Relaxed point defects in Na2Mg5Al4P8 (P1)

Each is one defect in a periodic cell, named by the atoms that it adds and removes. Nearby atoms may have rearranged, and its site needn't be the most stable one. Unless it was free, the lattice is the bulk crystal's, which may come from another functional.

One P vacancy (Al12Mg15Na6P23, charge +3), loosely relaxed in r2SCAN:
56
Lattice="-7.0835 -0.0174 6.7991 0.009 -8.2673 6.8541 6.9833 8.1314 6.7253" pbc="T T T"
P 0.448 1.029 1.924
Al -0.557 -1.044 2.517
Mg -2.965 -0.999 4.285
Al 0.525 1.087 4.342
Mg 0.564 -3.051 4.453
P 2.842 1.03 4.932
P -0.561 -0.914 4.953
P -0.719 -5.145 5.089
Mg -2.166 -3.234 6.618
Na -1.864 0.943 6.694
Na 1.706 2.729 6.846
Mg 5.38 5.064 6.75
P 4.221 6.905 8.3
P -2.831 -1.349 8.411
P 0.628 5.193 8.364
P -2.987 -5.053 8.536
P 4.015 3.032 8.461
P -3.118 3.038 8.559
P 0.401 0.895 8.66
Mg -4.216 0.713 9.114
Mg 2.878 0.743 9.083
Al 2.954 5.05 9.084
Mg -0.628 3.123 9.16
Al -4.136 -3.121 9.309
Mg -0.664 -5.149 9.398
Al 3.47 -3.186 9.548
Al -0.884 -0.791 9.47
Al 4.03 2.91 10.897
Al -3.009 -5.268 11.013
Al 0.557 1.079 11.103
Al -3.001 2.854 11.077
Mg 0.588 5.132 11.139
Mg 4.074 -1.033 11.422
Mg -3.064 -1.129 11.505
P 2.995 4.91 11.552
P -4.176 -7.168 11.653
P -0.56 -0.939 11.734
P 2.828 1.061 11.701
P -4.091 -3.339 11.779
P 3.13 -3.335 11.836
P -0.734 3.036 11.767
P -0.712 -5.098 11.898
Mg 0.737 -2.895 12.528
Na -5.359 -5.448 13.549
Na 1.628 3.005 13.534
Mg -2.219 -3.476 13.612
Na 5.3 0.941 13.562
Na -1.794 0.997 13.572
P -2.873 -1.385 15.187
P 0.574 5.167 15.309
P 0.37 0.871 15.42
Mg 2.835 0.739 15.71
Mg -0.655 3.074 15.988
Al -0.612 -1.169 16.058
Al 0.496 0.982 17.819
P -0.566 -1.032 18.484

One P vacancy (Al12Mg15Na6P23, charge -3), loosely relaxed in r2SCAN:
56
Lattice="-7.0835 -0.0174 6.7991 0.009 -8.2673 6.8541 6.9833 8.1314 6.7253" pbc="T T T"
Al -0.192 -0.94 2.647
Mg 0.577 -3.151 4.425
Mg -2.801 -0.987 4.427
Al 0.253 0.936 4.442
P 2.667 1.135 4.813
P -0.661 -5.298 5.041
P -0.549 -1.17 5.371
Na 1.662 3.027 6.758
Mg 5.371 5.073 6.792
Mg -1.716 -3.012 6.924
Na -2.001 1.011 6.903
P -2.978 -1.191 8.476
P 4.012 3.066 8.512
P -3.136 3.153 8.521
P 4.454 6.957 8.499
P -2.829 -5.095 8.575
P 0.758 5.17 8.588
P 0.584 -3.023 8.739
P 0.341 0.941 8.694
Mg -5.032 0.832 8.967
Mg 2.801 0.804 9.036
Al -4.102 -3.144 9.201
Mg -0.694 3.179 9.155
Al 2.901 -3.113 9.315
Al -0.697 -1.098 9.313
Al 3.059 5.119 9.258
Mg -0.297 -5.372 9.351
Al -3.147 2.954 10.926
Al -2.904 -5.208 11.01
Al 4.063 2.888 10.971
Mg -3.163 -0.94 11.053
Al 0.443 1.043 11.091
Mg 4.109 -1.07 11.185
Mg 0.675 5.043 11.204
Mg 0.546 -3.075 11.362
P -4.116 -7.133 11.7
P -4.04 -3.246 11.668
P -0.703 -0.929 11.744
P 2.8 1.022 11.672
P 3.119 4.892 11.725
P 3.063 -3.251 11.794
P -0.83 3.032 11.805
P -0.799 -5.101 12.103
Mg -2.054 -3.198 13.529
Na -1.918 0.931 13.523
Na -5.351 -5.102 13.572
Na 1.732 2.908 13.58
Na 5.493 0.86 13.651
P -2.834 -1.31 15.3
P 0.559 4.957 15.297
P 0.472 0.75 15.431
Mg 2.974 0.755 15.815
Mg -0.637 2.903 15.972
Al -0.549 -1.25 16.106
Al 0.566 0.902 17.849
P -0.534 -1.095 18.543

One P vacancy (Al12Mg15Na6P23, charge +1), relaxed in r2SCAN:
56
Lattice="-7.0835 -0.0174 6.7991 0.009 -8.2673 6.8541 6.9833 8.1314 6.7253" pbc="T T T"
P 0.421 1.122 1.92
Al -0.526 -0.991 2.499
Mg -2.939 -0.986 4.3
Al 0.536 1.133 4.312
Mg 0.6 -3.04 4.422
P -0.53 -0.898 4.933
P 2.865 1.032 4.869
P -0.699 -5.149 5.056
Mg -2.104 -3.222 6.693
Na -1.832 0.929 6.75
Mg 5.308 5.126 6.666
Na 1.714 2.676 6.845
P 4.221 6.913 8.339
P -2.718 -1.353 8.495
P 4.007 3.042 8.482
P 0.621 5.148 8.459
P -2.87 -5.053 8.568
P -3.181 3.107 8.562
P 0.375 0.798 8.707
Mg -4.211 0.769 9.033
Mg 2.847 0.766 9.077
Al 2.961 5.055 9.122
Mg -0.691 3.064 9.168
Al -4.094 -3.135 9.251
Mg -0.346 -4.705 9.438
Al -0.483 -1.276 9.433
Al 2.699 -3.171 9.45
Al 4.031 2.897 10.915
Al -2.919 -5.246 11.009
Al -3.051 2.934 11.016
Al 0.518 1.015 11.114
Mg -2.966 -1.101 11.206
Mg 4.049 -1.105 11.222
Mg 0.592 5.089 11.156
P 3.025 4.915 11.601
P -4.156 -7.14 11.659
P -4.049 -3.302 11.733
P 2.829 1.035 11.707
P -0.538 -0.997 11.795
P -0.766 3.015 11.78
P 3.069 -3.331 11.865
P -0.698 -5.109 11.966
Mg 0.725 -2.931 12.642
Na 1.675 2.988 13.524
Na -5.371 -5.351 13.555
Na -1.877 0.916 13.56
Na 5.276 0.94 13.551
Mg -2.339 -3.37 13.686
P -2.975 -1.409 15.32
P 0.589 5.178 15.285
P 0.362 0.828 15.437
Mg 2.856 0.772 15.733
Mg -0.651 3.067 15.955
Al -0.668 -1.217 16.083
Al 0.502 0.962 17.833
P -0.582 -1.058 18.511

One P vacancy (Al12Mg15Na6P23, charge -1), relaxed in r2SCAN:
56
Lattice="-7.0835 -0.0174 6.7991 0.009 -8.2673 6.8541 6.9833 8.1314 6.7253" pbc="T T T"
P 0.334 1.217 1.9
Al -0.572 -0.922 2.528
Al 0.511 1.228 4.278
Mg -2.949 -0.977 4.4
Mg 0.541 -3.018 4.491
P -0.515 -0.815 4.941
P 2.832 1.123 4.88
P -0.701 -5.178 5.121
P 3.313 4.922 5.204
Na -1.838 0.994 6.78
Na 1.719 2.929 6.804
Mg -2.041 -3.122 6.935
Mg 5.277 5.047 6.896
P -3.085 -1.19 8.46
P -2.982 3.111 8.538
P 4.167 6.949 8.454
P -3.061 -5.043 8.573
P 3.98 3.017 8.563
P 0.643 5.098 8.59
P 0.381 0.615 8.665
Mg 2.841 0.678 9.045
Mg -4.299 0.949 9.028
Al -0.744 -1.512 9.141
Mg -0.479 -4.559 9.212
Al -4.249 -3.088 9.235
Mg -0.556 2.933 9.205
Al 2.943 5.048 9.224
Al 2.871 -3.242 9.442
Al -2.969 -5.176 10.986
Al -2.942 2.944 11.015
Al 4.011 2.862 10.992
Mg -3.075 -1.027 11.08
Al 0.498 0.823 11.054
Mg 4.143 -1.139 11.234
Mg 0.591 5.014 11.239
Mg 0.912 -3.059 11.481
P -4.137 -7.09 11.735
P -4.074 -3.239 11.729
P -0.638 -1.162 11.672
P 2.818 0.949 11.689
P 3.063 4.895 11.715
P -0.709 -5.053 11.848
P -0.685 2.845 11.805
Na 1.626 2.879 13.547
Na -5.286 -5.199 13.597
Mg -1.874 -3.176 13.573
Na -1.84 0.822 13.565
Na 5.197 0.928 13.575
P -2.833 -1.426 15.35
P 0.427 5.168 15.323
P 0.365 0.816 15.508
Mg 2.825 0.79 15.835
Mg -0.69 3.017 16.051
Al -0.583 -1.251 16.166
Al 0.52 0.965 17.914
P -0.506 -1.059 18.598

One P vacancy (Al12Mg15Na6P23, charge +2, atomic moments summing to 0.2 μB), relaxed in r2SCAN:
56
Lattice="-7.0835 -0.0174 6.7991 0.009 -8.2673 6.8541 6.9833 8.1314 6.7253" pbc="T T T"
P 0.414 1.09 1.938
Al -0.543 -1.013 2.517
Mg -2.953 -0.996 4.301
Al 0.523 1.118 4.338
Mg 0.579 -3.044 4.443
P 2.849 1.03 4.905
P -0.546 -0.902 4.955
P -0.71 -5.151 5.068
Mg -2.127 -3.228 6.662
Na -1.857 0.946 6.732
Mg 5.333 5.066 6.741
Na 1.714 2.718 6.838
P 4.222 6.909 8.329
P 0.634 5.174 8.412
P -2.809 -1.339 8.456
P 4.014 3.036 8.463
P -2.914 -5.051 8.556
P -3.131 3.055 8.558
P 0.389 0.864 8.672
Mg 2.863 0.746 9.061
Mg -4.236 0.754 9.074
Al 2.963 5.051 9.111
Mg -0.653 3.107 9.169
Al -4.124 -3.142 9.28
Mg -0.484 -4.885 9.423
Al -0.725 -0.991 9.436
Al 3.059 -3.21 9.483
Al 4.032 2.897 10.903
Al -2.956 -5.259 11.01
Al -3.019 2.886 11.043
Al 0.544 1.047 11.101
Mg 0.592 5.111 11.161
Mg -3.036 -1.118 11.322
Mg 4.082 -1.083 11.269
P 3.011 4.904 11.582
P -4.161 -7.152 11.662
P -0.554 -0.97 11.75
P 2.836 1.033 11.686
P -4.072 -3.324 11.756
P 3.103 -3.34 11.848
P -0.744 3.02 11.776
P -0.711 -5.096 11.949
Mg 0.736 -2.909 12.576
Na 1.666 2.98 13.528
Na -5.375 -5.384 13.567
Mg -2.269 -3.428 13.648
Na -1.839 0.943 13.562
Na 5.286 0.936 13.557
P -2.916 -1.412 15.272
P 0.576 5.174 15.297
P 0.371 0.85 15.422
Mg 2.853 0.757 15.731
Mg -0.649 3.067 15.974
Al -0.624 -1.195 16.076
Al 0.506 0.975 17.824
P -0.562 -1.039 18.499

One P vacancy (Al12Mg15Na6P23, charge -2, atomic moments summing to 0.2 μB), loosely relaxed in r2SCAN:
56
Lattice="-7.0835 -0.0174 6.7991 0.009 -8.2673 6.8541 6.9833 8.1314 6.7253" pbc="T T T"
Al -0.182 -0.968 2.589
Mg 0.59 -3.138 4.41
Mg -2.824 -0.982 4.395
Al 0.332 1.072 4.413
P 2.71 1.112 4.866
P -0.662 -5.271 5.064
P -0.505 -1.05 5.19
Na 1.667 3.031 6.79
Mg 5.358 5.062 6.794
Mg -1.715 -3 6.871
Na -1.97 0.994 6.884
P -2.947 -1.21 8.468
P 4.023 3.068 8.514
P 4.427 6.956 8.475
P -2.85 -5.114 8.58
P -3.187 3.09 8.553
P 0.73 5.156 8.595
P 0.591 -3.025 8.715
P 0.348 0.927 8.692
Mg -4.915 0.771 8.999
Mg 2.812 0.8 9.029
Al -4.093 -3.153 9.196
Mg -0.713 3.15 9.166
Al 3.045 5.111 9.243
Al 2.904 -3.135 9.328
Al -0.677 -1.105 9.33
Mg -0.376 -5.298 9.392
Al -2.932 -5.212 11.021
Al -3.134 2.946 10.962
Al 4.06 2.901 10.97
Mg -3.122 -0.963 11.075
Al 0.462 1.042 11.09
Mg 4.1 -1.08 11.195
Mg 0.664 5.045 11.216
Mg 0.556 -3.066 11.379
P -4.128 -7.137 11.718
P -4.038 -3.243 11.673
P 2.811 1.027 11.67
P 3.121 4.911 11.721
P 3.056 -3.265 11.801
P -0.676 -0.93 11.75
P -0.825 3.021 11.812
P -0.817 -5.083 12.123
Na -1.894 0.917 13.541
Na -5.346 -5.08 13.554
Mg -2.082 -3.203 13.552
Na 5.39 0.858 13.612
Na 1.713 2.894 13.574
P -2.842 -1.334 15.305
P 0.575 4.952 15.29
P 0.448 0.747 15.447
Mg 2.941 0.747 15.813
Mg -0.635 2.911 15.982
Al -0.564 -1.258 16.119
Al 0.555 0.907 17.861
P -0.544 -1.089 18.558

One Mg vacancy (Al12Mg14Na6P24, charge -2), relaxed in r2SCAN:
56
Lattice="-7.0835 -0.0174 6.7991 0.009 -8.2673 6.8541 6.9833 8.1314 6.7253" pbc="T T T"
P 0.407 0.967 1.914
Al -0.565 -1.084 2.522
Al 0.52 1.058 4.324
Mg -2.967 -0.989 4.387
Mg 0.625 -3.084 4.451
P -0.562 -0.963 4.959
P 2.83 0.994 4.957
P -0.715 -5.18 5.066
Mg 5.072 5.009 6.675
Na -1.865 0.984 6.81
Na 1.683 2.726 6.84
Mg -1.695 -3.142 6.916
P 0.605 -2.991 8.409
P 4.174 6.902 8.396
P -2.816 -1.295 8.524
P 3.966 3.072 8.524
P 0.634 5.198 8.501
P -2.953 -5.097 8.599
P -3.187 3.056 8.635
P 0.345 0.95 8.732
Mg -4.227 0.769 9.115
Mg 2.801 0.788 9.113
Mg -0.766 3.182 9.135
Al 2.909 5.072 9.226
Al 2.838 -3.152 9.259
Al -4.126 -3.137 9.295
Mg -0.479 -4.982 9.429
Al -0.543 -1.182 9.381
Al -3.147 2.925 11.011
Al 4.011 2.927 10.982
Al -2.939 -5.234 11.087
Al 0.474 1.102 11.114
Mg 3.98 -1.091 11.185
Mg 0.569 5.111 11.233
Mg -2.951 -1.144 11.317
P -4.2 -7.147 11.721
P -4.057 -3.299 11.692
P 3.028 4.929 11.696
P 2.94 -3.315 11.804
P -0.517 -0.917 11.757
P 2.785 1.086 11.752
P -0.834 3.063 11.826
P -0.686 -5.271 11.945
Mg 0.483 -3.011 12.624
Na -5.346 -5.215 13.616
Na -1.891 0.88 13.587
Na 5.233 0.928 13.58
Na 1.655 2.999 13.584
P 0.54 5.125 15.28
P -2.956 -1.293 15.377
P 0.352 0.838 15.467
Mg 2.831 0.785 15.809
Mg -0.686 3.051 15.982
Al -0.708 -1.2 16.093
Al 0.469 0.953 17.868
P -0.632 -1.043 18.537

One Al vacancy (Al11Mg15Na6P24, charge -3), loosely relaxed in r2SCAN:
56
Lattice="-7.0835 -0.0174 6.7991 0.009 -8.2673 6.8541 6.9833 8.1314 6.7253" pbc="T T T"
P 0.482 0.887 1.904
Al -0.55 -1.114 2.528
Al 0.544 1.01 4.321
Mg 0.598 -3.151 4.41
Mg -2.962 -1.069 4.393
P -0.532 -1.01 4.962
P 2.851 1.008 4.981
P -0.727 -5.244 5.059
Mg 5.401 5.333 6.532
Na 1.704 2.939 6.728
Mg -1.804 -3.256 6.846
Na -1.913 0.93 6.757
P -2.848 -1.365 8.318
P 0.787 4.978 8.408
P 4.202 6.861 8.411
P 4.011 2.975 8.517
P -3 -5.14 8.554
P -3.194 2.982 8.578
P 0.516 -3.075 8.675
P 0.267 0.848 8.703
Mg 2.723 0.776 8.998
Mg -0.74 3.124 9.036
Al 2.852 -3.211 9.19
Mg -4.145 0.64 9.197
Al 2.977 4.97 9.168
Mg -0.583 -5.197 9.338
Al -4.113 -3.106 9.258
Al -0.762 -1.177 9.413
Mg 4.18 -1.087 10.908
Al 3.993 2.833 10.941
Al -2.979 -5.31 11.042
Al -3.095 2.93 10.959
Mg 0.566 5.179 10.954
Al 0.44 1.038 11.076
Mg 0.515 -3.117 11.472
P -4.077 -3.351 11.629
P -4.216 -7.222 11.668
P 3.056 -3.264 11.667
P 2.779 0.958 11.652
P -0.791 3.086 11.719
P 3.022 4.845 11.654
P -0.675 -0.923 11.837
P -0.726 -5.355 11.89
Mg -3.159 -1.243 12.499
Na 5.218 0.82 13.533
Na -1.801 1.237 13.525
Na 1.631 2.978 13.501
Na -5.384 -5.355 13.596
P -3.11 -1.325 15.111
Mg -0.59 -1.316 15.058
P 0.536 5.108 15.274
P 0.403 0.92 15.392
Mg 2.826 0.731 15.769
Mg -0.673 3.042 15.976
Al 0.427 0.822 17.781
P -0.618 -1.089 18.644

One interstitial P atom (Al12Mg15Na6P25, charge +1), loosely relaxed in r2SCAN:
58
Lattice="-7.0835 -0.0174 6.7991 0.009 -8.2673 6.8541 6.9833 8.1314 6.7253" pbc="T T T"
P 0.139 0.746 1.945
Al -0.675 -1.255 2.691
Al 0.409 0.998 4.322
P 2.809 1.237 4.419
Mg 0.718 -3.067 4.537
Mg -2.976 -1.005 4.499
P -0.555 -1.01 5.118
P -0.717 -5.126 5.183
Mg -1.731 -3.166 6.782
Na 1.659 3.034 6.759
Mg 5.129 5.057 6.851
Na -1.854 1.104 6.978
Mg -4.846 -0.086 7.541
P -2.82 -1.434 8.354
P 4.115 6.867 8.533
P 0.675 -2.985 8.646
P 3.969 3.111 8.557
P -2.88 3.442 8.609
P 0.567 5.234 8.604
P -2.99 -5.206 8.723
P -6.399 -3.038 8.662
P 0.388 0.925 8.748
Mg 2.837 0.873 9.139
P -4.586 1.947 9.113
Mg -0.467 -5.15 9.296
Al -4.063 -3.207 9.308
Al -0.595 -1.127 9.295
Mg -0.534 3.146 9.325
Al 2.836 5.065 9.293
Al 2.963 -2.959 9.353
Mg -3.052 -0.946 10.933
Al 3.999 2.957 11.029
Al -2.936 3.189 11.028
Al -2.936 -5.253 11.143
Al 0.491 1.008 11.164
Mg 0.599 -3.114 11.286
Mg 4.082 -0.996 11.282
Mg 0.561 5.118 11.323
P -3.908 -3.196 11.78
P -0.662 -0.987 11.751
P 2.794 1.078 11.766
P 2.997 4.922 11.78
P -0.691 -5.249 11.916
P 3.041 -3.186 11.861
P -0.759 3.024 11.946
P -4.231 -7.147 11.983
Na -5.256 -4.943 13.638
Mg -1.793 -2.873 13.591
Na -1.804 0.931 13.634
Na 5.091 0.914 13.633
Na 1.664 2.931 13.661
P -2.828 -1.16 15.377
P 0.381 0.878 15.619
Mg 2.815 0.716 15.93
Mg -0.693 3.062 16.082
Al -0.603 -1.145 16.259
Al 0.448 1.005 18.013
P -0.581 -1.018 18.718

One interstitial P atom (Al12Mg15Na6P25, charge +3), relaxed in r2SCAN:
58
Lattice="-7.0835 -0.0174 6.7991 0.009 -8.2673 6.8541 6.9833 8.1314 6.7253" pbc="T T T"
P 0.612 0.932 1.903
Al -0.47 -1.121 2.729
P 2.086 2.191 2.964
Mg -2.916 -0.964 4.432
Mg 0.763 -3.048 4.59
Al 0.364 1.061 4.723
P 2.762 1.184 4.799
P -0.695 -5.088 5.122
P -0.534 -0.996 5.14
Mg -1.774 -3.213 6.832
Na 1.65 3.148 6.864
Mg 5.156 5.073 6.86
Mg -5.23 -0.892 6.996
Na -2.039 1.039 7.005
P -2.896 -1.368 8.315
P 4.002 3.151 8.537
P 4.306 6.972 8.511
P 0.649 -3.01 8.623
P -6.324 -2.945 8.615
P 0.589 5.22 8.596
P -2.974 -5.205 8.698
P 0.393 0.933 8.675
P -3.229 3.059 8.749
Mg 2.862 0.839 9.082
Al -0.615 -1.117 9.208
Al -4.004 -3.194 9.314
Mg -0.662 3.099 9.26
Al 2.914 5.134 9.259
Mg -0.533 -5.116 9.373
Al 2.933 -3.055 9.359
Mg -3.079 -0.903 10.86
Al 4.012 2.988 10.993
Al -2.991 -5.275 11.141
Al 0.535 1.017 11.094
Al -2.943 3.14 11.233
Mg 0.568 5.073 11.219
Mg 0.614 -3.096 11.263
Mg 4.14 -1.003 11.31
P -0.669 -0.947 11.662
P 2.837 1.088 11.707
P -3.885 -3.184 11.776
P 3.007 4.992 11.754
P -4.241 -7.176 11.903
P 3.057 -3.168 11.885
P -0.729 3.015 11.923
P -0.769 -5.196 12.009
Mg -1.776 -2.639 13.378
Na -5.326 -5.092 13.626
Na -1.744 0.923 13.635
Na 5.202 0.993 13.615
Na 1.702 2.924 13.614
P -2.793 -1.288 15.389
P 0.371 0.896 15.565
Mg 2.811 0.713 15.866
Mg -0.662 3.121 16.033
Al -0.548 -1.147 16.227
Al 0.462 1.043 17.942
P -0.474 -1.01 18.753

One interstitial P atom (Al12Mg15Na6P25, charge -1), loosely relaxed in r2SCAN:
58
Lattice="-7.0835 -0.0174 6.7991 0.009 -8.2673 6.8541 6.9833 8.1314 6.7253" pbc="T T T"
P 0.468 0.91 1.74
Al -0.513 -1.091 2.473
Al 0.567 1.025 4.142
Mg 0.696 -3.069 4.435
Mg -2.897 -0.96 4.426
P 2.885 1.003 4.759
P -0.472 -0.96 4.92
P -0.691 -5.122 5.117
Na 1.842 2.598 6.697
Mg -1.716 -3.122 6.793
Na -1.709 1.056 6.753
Mg 5.043 4.956 6.751
P -2.767 -1.296 8.416
P 4.23 6.904 8.421
P -3.033 -5.145 8.495
P -3.145 3.103 8.523
P 0.643 -3.03 8.599
P 3.951 3.108 8.576
P 0.395 0.935 8.696
Mg -4.184 0.791 8.923
P 0.744 5.465 8.93
Mg 2.825 0.811 9.137
Mg -0.629 3.206 9.126
Mg -0.566 -5.137 9.205
Al -4.066 -3.138 9.172
Al 2.894 -3.165 9.354
Al -0.523 -1.126 9.351
Al 3.003 5.125 9.369
Al -2.962 -5.337 10.925
Al -3.04 2.93 10.92
Al 4.018 2.943 11.045
Mg -2.921 -1.086 11.077
Al 0.472 1.074 11.074
Mg 4.005 -1.086 11.279
Mg 0.58 5.154 11.467
Mg 0.557 -3.161 11.586
P -4.204 -7.162 11.731
P -0.742 -5.403 11.682
P -3.944 -3.313 11.667
P -0.542 -0.922 11.731
P 2.79 1.067 11.735
P 3.083 -3.341 11.769
P -0.812 3.024 11.836
P 3.096 4.954 11.817
Na -5.356 -5.209 13.605
Na -1.871 0.87 13.554
Na 5.173 0.926 13.576
Na 1.58 2.891 13.597
Mg -2.276 -3.165 13.679
P 0.05 -3.808 13.974
P 0.598 5.114 15.284
P -2.904 -1.292 15.385
P 0.306 0.927 15.52
Mg 2.764 0.693 15.804
Mg -0.703 3.108 16.033
Al -0.687 -1.057 16.272
Al 0.468 1.002 17.934
P -0.655 -0.961 18.676

One interstitial P atom (Al12Mg15Na6P25, charge -3), loosely relaxed in r2SCAN:
58
Lattice="-7.0835 -0.0174 6.7991 0.009 -8.2673 6.8541 6.9833 8.1314 6.7253" pbc="T T T"
P 0.486 1.05 1.91
Al -0.455 -0.971 2.676
Al 0.56 1.195 4.293
Mg -2.937 -1.137 4.397
P 2.876 1.105 4.928
Mg 0.513 -3.057 5.03
P -0.49 -0.795 5.006
P 3.562 4.972 6.282
Na -1.874 0.926 6.693
Mg 5.89 5.561 6.759
Na 1.583 2.673 6.926
Mg -2.099 -3.287 6.997
P 0.357 -2.946 7.796
Al 2.715 -3.222 8.442
P 0.605 5.125 8.388
P -2.957 -1.233 8.541
Al 3.107 5.027 8.541
P -3.003 -5.119 8.646
P 4.318 7.067 8.585
P -6.489 -3.001 8.705
P 0.301 0.861 8.7
P 3.908 2.836 8.735
Mg 2.772 0.62 9.132
Mg -4.113 1.104 9.11
Al -0.631 -1.263 9.184
Mg -0.882 3.09 9.162
Al -4.183 -3.143 9.29
Mg -0.245 -4.803 9.4
P 2.199 -3.766 10.527
Mg 0.764 5.036 11.026
Al -2.983 -5.355 11.071
Mg 3.791 -1.649 11.113
Al 0.425 0.967 11.082
Al 3.937 2.728 11.072
Mg -3.064 -1.071 11.174
Al -3.228 3.231 11.529
P -0.595 -1.125 11.634
P -4.257 -7.284 11.682
P -4.064 -3.332 11.689
P 2.734 0.746 11.741
P -0.758 3.035 11.735
P -0.744 -5.171 11.847
P 6.257 2.763 11.788
P 3.093 4.771 11.886
Mg 1.159 -2.681 12.542
Mg -1.932 -3.296 13.32
Na -5.493 -5.574 13.503
Na -1.904 0.958 13.545
Na 5.194 0.819 13.568
Na 1.61 2.912 13.569
P -3.033 -5.135 14.78
P -2.911 -1.357 15.04
P 0.331 0.79 15.381
Mg 2.802 0.748 15.835
Al -0.705 -1.272 15.949
Mg -0.75 3.022 16.055
Al 0.432 0.854 17.786
P -0.67 -1.178 18.368

One interstitial P atom (Al12Mg15Na6P25, charge +2, atomic moments summing to 0.4 μB), loosely relaxed in r2SCAN:
58
Lattice="-7.0835 -0.0174 6.7991 0.009 -8.2673 6.8541 6.9833 8.1314 6.7253" pbc="T T T"
P 0.545 0.926 1.959
Al -0.538 -1.099 2.67
Mg -2.907 -0.968 4.431
Al 0.469 1.087 4.438
Mg 0.748 -3.005 4.581
P 2.832 1.24 4.748
P -0.705 -5.07 5.137
P -0.514 -0.927 5.089
Mg -1.738 -3.209 6.814
Na 1.622 3.1 6.83
Mg 5.068 5.006 6.842
Na -1.968 1.029 7.004
Mg -5.224 -0.835 7.078
P -2.859 -1.468 8.321
P 4.232 6.933 8.488
P -6.332 -2.94 8.622
P 3.957 3.145 8.567
P -3.063 3.332 8.647
P 0.569 5.265 8.586
P -3 -5.25 8.722
P 0.65 -3.007 8.656
P 0.361 0.941 8.745
Mg 2.821 0.873 9.14
Al -4.014 -3.231 9.338
Al -0.632 -1.126 9.275
P -4.24 1.433 9.284
Mg -0.631 3.161 9.263
Al 2.869 5.139 9.266
Mg -0.565 -5.106 9.357
Al 2.919 -2.964 9.386
Mg -3.09 -0.929 10.934
Al 3.986 2.999 11.03
Al -2.975 3.195 11.085
Al -2.97 -5.299 11.163
Al 0.482 1.042 11.154
Mg 0.547 5.11 11.24
Mg 0.571 -3.073 11.316
Mg 4.11 -0.976 11.341
P -0.693 -0.948 11.732
P -3.897 -3.217 11.802
P 2.799 1.11 11.764
P 2.987 5.005 11.765
P -4.246 -7.188 11.937
P 3.02 -3.159 11.886
P -0.773 3.068 11.925
P -0.722 -5.225 11.961
Mg -1.8 -2.768 13.535
Na -1.856 0.955 13.615
Na 1.658 2.963 13.635
Na -5.319 -5.104 13.695
Na 5.209 0.966 13.652
P -2.825 -1.193 15.426
P 0.347 0.932 15.574
Mg 2.781 0.687 15.866
Mg -0.694 3.149 16.046
Al -0.578 -1.106 16.242
Al 0.46 1.063 17.955
P -0.498 -0.979 18.75

One interstitial P atom (Al12Mg15Na6P25, charge -2, atomic moments summing to 0.4 μB), relaxed in r2SCAN:
58
Lattice="-7.0835 -0.0174 6.7991 0.009 -8.2673 6.8541 6.9833 8.1314 6.7253" pbc="T T T"
P 0.378 1.027 1.967
Al -0.515 -1.067 2.639
Mg -3.023 -1.234 4.359
Al 0.46 1.1 4.36
P 2.807 1.096 4.923
P -0.591 -0.904 4.986
Mg 0.54 -3.074 5.186
P 3.715 4.994 5.818
Na 1.543 2.845 6.686
Na -1.972 0.846 6.768
Mg -2.093 -3.319 7.052
P 0.376 -3.002 7.962
Al 3.135 5.001 8.1
P 0.646 5.176 8.227
P -3.128 3.116 8.479
P 4.241 6.981 8.501
P -2.947 -1.309 8.615
P 0.323 0.841 8.6
P -3.025 -5.163 8.695
P 3.902 2.889 8.673
Al 2.63 -3.176 8.827
Mg 2.773 0.647 8.99
Mg -4.255 0.84 9.132
Mg -0.708 3.081 9.088
Al -0.624 -1.239 9.259
Al -4.193 -3.199 9.368
Mg -0.435 -4.863 9.516
P 1.767 -3.66 10.897
Mg 0.913 5.02 10.879
Mg 4.076 -1.386 11.017
Al 0.445 1.021 10.995
Al 3.944 2.794 11.046
Al -3.314 3.154 10.993
Al -3.044 -5.413 11.103
Mg -3.083 -1.091 11.265
P -0.667 3.069 11.631
P -4.274 -7.316 11.744
P -0.624 -0.984 11.675
P 2.76 0.734 11.657
P -4.053 -3.373 11.802
P 6.26 2.774 11.789
P -0.893 -5.306 11.984
P 3.094 4.733 12.004
Mg 1.46 -1.887 12.698
Mg -0.979 5.305 13.33
Mg -1.882 -3.364 13.444
Na -1.897 1.106 13.452
Na -5.476 -5.559 13.627
Na 5.214 0.794 13.564
Na 1.631 2.865 13.561
P -2.895 -1.426 15.131
P 0.348 0.832 15.352
P 0.527 5.12 15.381
Al -0.62 -1.238 15.927
Mg 2.805 0.711 15.869
Mg -0.74 3.066 16.057
Al 0.461 0.897 17.784
P -0.503 -1.177 18.328

One interstitial Mg atom (Al12Mg16Na6P24, charge +2), loosely relaxed in r2SCAN:
58
Lattice="-7.0835 -0.0174 6.7991 0.009 -8.2673 6.8541 6.9833 8.1314 6.7253" pbc="T T T"
P 0.474 0.942 2.025
Al -0.52 -1.103 2.592
Mg -2.948 -1.029 4.442
Al 0.556 1.044 4.427
Mg 0.651 -3.126 4.519
P -0.529 -0.988 5.036
P -0.644 -5.272 5.073
P 2.896 1.115 5.095
Na 1.695 3.23 6.734
Mg 5.356 5.162 6.664
Na -1.81 0.947 6.83
Mg -1.784 -3.09 6.851
Mg 2.79 0.629 7.872
P 4.181 6.869 8.412
P 0.742 5.234 8.488
P -2.96 -5.053 8.602
P -6.38 -3.008 8.642
P 0.664 -3.031 8.601
P -2.76 -1.246 8.622
P 4.008 2.914 8.563
P -3.057 3.091 8.635
P 0.47 0.936 8.693
Mg -4.165 0.804 9.138
Mg -0.586 3.153 9.201
Mg -0.565 -5.119 9.319
Al -4.068 -3.087 9.341
Al 2.956 -3.131 9.262
Al 3.043 4.953 9.264
Al -0.49 -1.101 9.354
Mg 4.064 -0.937 10.967
Al 4.054 2.74 11.011
Al -2.959 -5.23 11.058
Al 0.662 1.075 11.056
Al -2.985 3.021 11.079
Mg 0.614 -3.157 11.22
Mg 0.718 5.157 11.243
Mg -2.89 -1.05 11.333
P 3.146 4.827 11.71
P -4.125 -7.152 11.781
P -3.979 -3.262 11.816
P 3.087 -3.167 11.763
P -0.398 -0.948 11.841
P -0.684 3.081 11.798
P -0.719 -5.201 11.962
P 2.811 0.959 11.991
Na -1.559 1.03 13.529
Mg -1.998 -3.413 13.619
Mg 1.72 -1.027 13.603
Na 5.316 0.864 13.599
Na 1.706 3.045 13.608
Na -5.351 -5.294 13.673
P -2.782 -1.391 15.15
P 0.502 0.775 15.428
Mg 2.963 0.834 15.912
Mg -0.628 3.012 16.005
Al -0.579 -1.212 16.107
Al 0.569 0.916 17.905
P -0.6 -1.057 18.514
